Relaxed surfaces of Dy2Mn3Sb3O14 (C2/m)

Miller indices refer to the conventional cell with roughly a = 12.6 Å, b = 7.3 Å, c = 7.3 Å, beta = 124.7°. A slab's termination, or an adsorbate's site, needn't be the most stable one. Unless it was free, the lattice is the bulk crystal's, which may come from another functional.

A (100) slab with H2O added as an adsorbate (4 Dy, 2 H, 6 Mn, 29 O and 6 Sb atoms, net moment 6 μB), relaxed in r2SCAN+U with the first 13 atoms held:
47
Lattice="7.1632 0 0 0 7.2545 0 0 0 25.5491" pbc="T T F"
Sb 1.908 5.383 6.515
O 1.864 3.687 7.423
Mn 5.292 1.634 7.475
O 0.037 1.523 7.657
O 0.365 5.803 7.668
O 3.474 1.451 7.803
O 5.345 3.442 7.76
O 3.208 5.871 7.859
O 5.345 7.196 8.342
Dy 0.119 3.611 8.846
Sb 0.073 0.019 8.931
Mn 3.595 0.045 9.003
Dy 3.529 3.74 8.98
O 1.848 0.177 9.664
O 3.931 5.8 10.231
O 6.858 5.771 10.186
O 3.969 1.449 10.295
O 6.841 1.477 10.265
O 1.78 3.57 10.38
O 5.368 3.636 10.724
Mn 1.861 1.652 11.374
Sb 5.377 5.464 11.49
Sb 5.397 1.838 11.577
Mn 1.778 5.294 11.64
O 5.394 0.004 12.35
O 1.827 7.178 12.629
O 6.848 5.097 12.733
O 6.856 2.15 12.847
O 3.899 5.121 12.764
O 3.862 2.133 12.851
O 1.75 3.809 13.409
Mn 0.001 3.699 14.04
Dy 0.071 7.241 14.04
Sb 3.529 3.664 14.107
Dy 3.511 7.204 14.153
O 5.411 3.61 14.536
O 0.116 5.133 15.238
O 5.413 7.053 15.271
O 0.293 2.402 15.41
O 3.559 5.163 15.386
O 1.748 0.143 15.51
O 3.295 2.271 15.482
Mn 5.469 5.258 15.71
Sb 1.72 1.753 16.553
H 6.273 3.123 16.634
H 4.807 3.131 17.013
O 5.62 3.636 17.171

A (100) slab with H2O added as an adsorbate (4 Dy, 2 H, 6 Mn, 29 O and 6 Sb atoms, net moment 6 μB), relaxed in r2SCAN+U with the first 13 atoms held:
47
Lattice="7.1632 0 0 0 7.2545 0 0 0 25.5491" pbc="T T F"
Sb 1.908 5.383 6.515
O 1.864 3.687 7.423
Mn 5.292 1.634 7.475
O 0.037 1.523 7.657
O 0.365 5.803 7.668
O 3.474 1.451 7.803
O 5.345 3.442 7.76
O 3.208 5.871 7.859
O 5.345 7.196 8.342
Dy 0.119 3.611 8.846
Sb 0.073 0.019 8.931
Mn 3.595 0.045 9.003
Dy 3.529 3.74 8.98
O 1.848 0.183 9.658
O 6.844 1.492 10.249
O 3.927 5.812 10.25
O 6.87 5.783 10.202
O 3.958 1.464 10.28
O 1.779 3.582 10.384
O 5.365 3.651 10.707
Mn 1.869 1.659 11.346
Sb 5.394 1.847 11.545
Sb 5.381 5.476 11.506
Mn 1.749 5.307 11.678
O 5.408 0.027 12.333
O 1.821 7.218 12.636
O 3.895 2.154 12.842
O 6.833 2.195 12.817
O 3.939 5.112 12.811
O 6.817 5.083 12.767
O 1.759 3.852 13.411
Mn 0.014 3.668 14.048
Dy 0.098 0.175 14.084
Sb 3.539 3.638 14.119
Dy 3.477 0.031 14.191
O 5.424 3.569 14.717
O 0.398 2.276 15.225
O 0.13 5.11 15.26
O 5.422 7.082 15.267
O 3.254 2.192 15.399
O 3.576 5.164 15.395
O 1.757 0.1 15.546
Mn 5.476 5.287 15.552
H 1.049 4.604 16.489
Sb 1.713 1.791 16.597
H 2.547 4.639 16.675
O 1.757 4.196 17.06

A (100) slab with NH3 added as an adsorbate (4 Dy, 3 H, 6 Mn, 1 N, 28 O and 6 Sb atoms, net moment 6 μB), relaxed in r2SCAN+U with the first 13 atoms held:
48
Lattice="7.1632 0 0 0 7.2545 0 0 0 25.5491" pbc="T T F"
Sb 1.908 5.383 6.515
O 1.864 3.687 7.423
Mn 5.292 1.634 7.475
O 0.037 1.523 7.657
O 0.365 5.803 7.668
O 3.474 1.451 7.803
O 5.345 3.442 7.76
O 3.208 5.871 7.859
O 5.345 7.196 8.342
Dy 0.119 3.611 8.846
Sb 0.073 0.019 8.931
Mn 3.595 0.045 9.003
Dy 3.529 3.74 8.98
O 1.847 0.179 9.667
O 3.93 5.812 10.239
O 6.868 5.78 10.198
O 3.961 1.456 10.288
O 6.837 1.484 10.25
O 1.779 3.581 10.383
O 5.363 3.648 10.711
Mn 1.861 1.662 11.377
Sb 5.38 5.474 11.495
Sb 5.393 1.844 11.559
Mn 1.761 5.302 11.665
O 5.401 0.016 12.353
O 1.825 7.197 12.668
O 3.877 2.149 12.841
O 6.849 2.176 12.81
O 3.923 5.122 12.783
O 6.83 5.095 12.753
O 1.758 3.833 13.401
Mn 0.005 3.693 14.035
Dy 0.072 0.076 14.078
Sb 3.541 3.66 14.105
Dy 3.506 7.21 14.192
O 5.42 3.568 14.641
O 0.357 2.276 15.236
O 0.134 5.106 15.25
O 5.419 7.073 15.296
O 3.274 2.214 15.419
O 3.563 5.154 15.386
O 1.755 0.087 15.621
Mn 5.482 5.253 15.669
Sb 1.707 1.778 16.518
H 5.476 3.078 17.024
N 5.504 3.976 17.505
H 4.69 4.042 18.103
H 6.338 4.007 18.076

A (100) slab with NH3 added as an adsorbate (4 Dy, 3 H, 6 Mn, 1 N, 28 O and 6 Sb atoms, net moment 6 μB), relaxed in r2SCAN+U with the first 13 atoms held:
48
Lattice="7.1632 0 0 0 7.2545 0 0 0 25.5491" pbc="T T F"
Sb 1.908 5.383 6.515
O 1.864 3.687 7.423
Mn 5.292 1.634 7.475
O 0.037 1.523 7.657
O 0.365 5.803 7.668
O 3.474 1.451 7.803
O 5.345 3.442 7.76
O 3.208 5.871 7.859
O 5.345 7.196 8.342
Dy 0.119 3.611 8.846
Sb 0.073 0.019 8.931
Mn 3.595 0.045 9.003
Dy 3.529 3.74 8.98
O 1.847 0.179 9.667
O 3.93 5.811 10.24
O 6.867 5.779 10.197
O 3.961 1.455 10.288
O 6.837 1.483 10.25
O 1.779 3.578 10.383
O 5.364 3.646 10.712
Mn 1.862 1.66 11.377
Sb 5.381 5.472 11.495
Sb 5.393 1.842 11.559
Mn 1.763 5.301 11.663
O 5.402 0.015 12.353
O 1.828 7.195 12.666
O 3.876 2.147 12.84
O 6.85 2.174 12.809
O 3.923 5.121 12.784
O 6.83 5.093 12.753
O 1.758 3.831 13.4
Mn 0.005 3.69 14.035
Dy 0.074 0.069 14.076
Sb 3.541 3.657 14.104
Dy 3.509 7.205 14.191
O 5.42 3.564 14.636
O 0.359 2.27 15.234
O 0.133 5.1 15.254
O 5.422 7.063 15.294
O 3.276 2.211 15.42
O 3.563 5.15 15.388
O 1.758 0.08 15.618
Mn 5.482 5.244 15.675
Sb 1.709 1.771 16.516
H 5.511 3.039 16.984
N 5.489 3.928 17.482
H 4.643 3.954 18.038
H 6.29 3.965 18.101

A (100) slab (4 Dy, 6 Mn, 28 O and 6 Sb atoms, net moment 6 μB), relaxed in r2SCAN+U with the first 13 atoms held:
44
Lattice="7.1632 0 0 0 7.2545 0 0 0 25.5491" pbc="T T F"
Sb 1.908 5.383 6.515
O 1.864 3.687 7.423
Mn 5.292 1.634 7.475
O 0.037 1.523 7.657
O 0.365 5.803 7.668
O 3.474 1.451 7.803
O 5.345 3.442 7.76
O 3.208 5.871 7.859
O 5.345 7.196 8.342
Dy 0.119 3.611 8.846
Sb 0.073 0.019 8.931
Mn 3.595 0.045 9.003
Dy 3.529 3.74 8.98
O 1.848 0.18 9.666
O 6.839 1.486 10.249
O 3.928 5.813 10.245
O 6.87 5.781 10.2
O 3.957 1.458 10.286
O 1.779 3.58 10.383
O 5.366 3.649 10.705
Mn 1.868 1.661 11.365
Sb 5.382 5.474 11.498
Sb 5.393 1.845 11.551
Mn 1.761 5.303 11.671
O 5.404 0.02 12.346
O 1.831 7.206 12.666
O 3.892 2.156 12.843
O 6.839 2.183 12.808
O 3.937 5.112 12.795
O 6.821 5.091 12.762
O 1.761 3.84 13.394
Mn 0.016 3.682 14.041
Dy 0.083 0.126 14.073
Sb 3.539 3.649 14.115
Dy 3.491 7.237 14.207
O 5.427 3.556 14.708
O 0.396 2.258 15.195
O 0.139 5.091 15.254
O 5.428 7.07 15.286
O 3.249 2.187 15.387
O 3.577 5.157 15.382
O 1.747 0.078 15.624
Mn 5.487 5.262 15.565
Sb 1.702 1.772 16.536
